Relaxed crystal structures

Ca6Ag16N (Im-3m), relaxed in r2SCAN:
{"group": "Im-3m", "cell": {"a": 9.782}, "sites": [["Ca", "12e", 0.2553, 0, 0], ["Ag", "8c", 0.25, 0.25, 0.25], ["Ag", "24h", 0, 0.3467, 0.3467], ["N", "2a", 0, 0, 0]]}

Ca6GaN5 (P63/mcm), relaxed in r2SCAN:
{"group": "P6_3/mcm", "cell": {"a": 6.287, "c": 12.131}, "sites": [["Ca", "12k", 0.4099, 0, 0.1228], ["Ga", "2a", 0, 0, 0.25], ["N", "4d", "1/3", "2/3", 0], ["N", "6g", 0.7036, 0, 0.25]]}
